Relaxed structures: P63/mmc Ti2InN(0001) on Fddd TiSi2(010)

7 cells of Ti2InN(0001) on 3 of TiSi2(010), with [41-50] along [30-1]; the film is strained by +4.9% and +2.0% in the plane and −2.1% along its normal. The learned potential PET-MAD placed the film on the substrate, for up to three pairs of terminations. DFT then relaxed up to 6 Å on each side of the interface, with the rest of the substrate held and the rest of the film rigid, and the same atoms of each slab alone.

The interface (14 In, 14 N, 36 Si and 46 Ti atoms), relaxed in r2SCAN+rVV10:
110
Lattice="7.1659 4.2541 0 -7.1659 4.2541 0 0 0 38.4" pbc="T T F"
Si -1.204 2.115 7.01
Si -3.593 6.37 7.01
Si 1.184 6.37 7.01
Ti -7.161 4.252 7.544
Ti -2.383 4.252 7.544
Ti 2.394 4.252 7.544
Si -3.583 2.13 8.286
Si 1.194 2.13 8.286
Si -1.194 6.384 8.286
Si -4.775 4.255 8.689
Si 0.002 4.255 8.689
Si 4.779 4.255 8.689
Ti -1.197 2.128 9.617
Ti 3.581 2.128 9.617
Ti 1.192 6.383 9.617
Si -0.001 0.001 10.3
Si -2.389 4.255 10.3
Si 2.388 4.255 10.3
Si 1.191 2.126 10.857
Si -1.198 6.38 10.857
Si 3.579 6.38 10.857
Ti -4.777 4.255 11.591
Ti 0 4.255 11.591
Ti 4.777 4.255 11.591
Si -1.194 2.127 12.315
Si 3.583 2.127 12.315
Si 1.194 6.381 12.315
Si 0 0 12.936
Si -2.389 4.254 12.936
Si 2.389 4.254 12.936
Ti 1.192 2.136 13.672
Ti -1.193 6.389 13.687
Ti 3.582 6.362 13.677
Si -4.77 4.276 14.293
Si 4.78 4.245 14.442
Si -0.007 4.253 14.371
Si -1.194 2.084 14.966
Si 3.592 2.163 15.002
Si 1.189 6.389 14.978
Ti -2.363 4.23 15.66
Ti 2.354 4.275 15.698
Ti -7.135 4.253 15.793
Si 1.105 2.295 16.351
Si -1.19 6.279 16.365
Si 3.666 6.323 16.377
Si -4.602 4.157 16.71
Si -0.027 4.302 17.345
Ti -1.192 1.936 17.669
Ti 3.525 2.142 17.695
Ti 1.134 6.57 17.734
Si 5.763 3.534 18.112
Si 3.095 4.807 18.142
Si 1.153 0.871 18.244
Si -2.469 4.077 18.248
Ti 0.957 2.921 20.038
Ti -1.097 5.534 20.024
Ti -4.163 4.827 20.117
Ti -2.134 2.397 20.218
Ti 4.068 3.62 20.171
Ti -0.062 8.444 20.223
Ti 2.026 6.002 20.27
N -0.737 3.613 21.16
N 2.319 4.163 21.234
N -2.791 6.031 21.228
N 1.3 1.185 21.265
N -3.828 3.01 21.265
N 5.399 4.832 21.301
N 0.305 6.617 21.265
Ti 0.587 4.769 22.242
Ti -0.391 1.787 22.288
Ti 2.656 2.387 22.261
Ti -5.508 3.614 22.297
Ti -2.435 4.227 22.255
Ti 3.691 5.4 22.32
Ti -1.409 7.208 22.287
In -2.108 2.397 24.639
In 0.963 3.005 24.639
In 4.035 3.612 24.639
In 7.106 4.22 24.639
In -4.155 4.828 24.639
In -1.084 5.436 24.639
In 1.987 6.043 24.639
Ti -0.403 1.785 26.97
Ti 2.668 2.392 26.97
Ti -5.521 3.608 26.97
Ti -2.45 4.216 26.97
Ti 0.621 4.823 26.97
Ti 3.692 5.431 26.97
Ti -1.427 7.254 26.97
N 1.305 1.176 28.02
N -3.813 2.999 28.02
N -0.742 3.607 28.02
N 2.329 4.215 28.02
N 5.4 4.822 28.02
N -2.79 6.038 28.02
N 0.281 6.646 28.02
Ti -2.108 2.388 29.069
Ti 0.963 2.995 29.069
Ti 4.034 3.603 29.069
Ti -4.156 4.819 29.069
Ti -1.085 5.426 29.069
Ti 1.986 6.034 29.069
Ti -0.061 8.465 29.069
In -0.415 1.776 31.493
In 2.656 2.383 31.493
In -5.534 3.599 31.493
In -2.463 4.207 31.493
In 0.608 4.814 31.493
In 3.679 5.422 31.493
In -1.439 7.245 31.493

The strained slab of P63/mmc Ti2InN(0001) alone (14 In, 14 N and 28 Ti atoms), relaxed in r2SCAN+rVV10:
56
Lattice="7.1659 4.2541 0 -7.1659 4.2541 0 0 0 25.6" pbc="T T F"
Ti -2.1 2.379 7.116
Ti 0.972 2.988 7.115
Ti 4.043 3.594 7.115
Ti -4.147 4.811 7.116
Ti -1.076 5.419 7.115
Ti 1.995 6.026 7.115
Ti -0.053 8.456 7.116
N 1.308 1.156 8.151
N -3.811 2.979 8.151
N -0.74 3.587 8.151
N 2.331 4.194 8.151
N 5.402 4.802 8.151
N -2.787 6.018 8.151
N 0.284 6.625 8.152
Ti -0.402 1.761 9.217
Ti 2.669 2.369 9.217
Ti -5.521 3.584 9.217
Ti -2.45 4.192 9.217
Ti 0.621 4.799 9.217
Ti 3.692 5.407 9.217
Ti -1.426 7.23 9.218
In -2.105 2.379 11.583
In 0.966 2.987 11.583
In 4.037 3.595 11.583
In -4.153 4.81 11.583
In -1.082 5.418 11.583
In 1.99 6.026 11.583
In -0.058 8.456 11.583
Ti -0.401 1.767 13.915
Ti 2.67 2.375 13.915
Ti -5.519 3.59 13.915
Ti -2.448 4.198 13.915
Ti 0.623 4.806 13.915
Ti 3.694 5.413 13.915
Ti -1.424 7.236 13.915
N 1.308 1.158 14.964
N -3.811 2.981 14.964
N -0.74 3.589 14.964
N 2.331 4.197 14.964
N 5.402 4.805 14.964
N -2.787 6.02 14.964
N 0.284 6.628 14.964
Ti -2.106 2.37 16.013
Ti 0.965 2.978 16.013
Ti 4.036 3.586 16.013
Ti -4.153 4.801 16.013
Ti -1.082 5.409 16.013
Ti 1.989 6.016 16.013
Ti -0.059 8.447 16.013
In -0.413 1.758 18.437
In 2.658 2.366 18.437
In -5.532 3.581 18.437
In -2.46 4.189 18.437
In 0.611 4.796 18.437
In 3.682 5.404 18.437
In -1.437 7.227 18.437
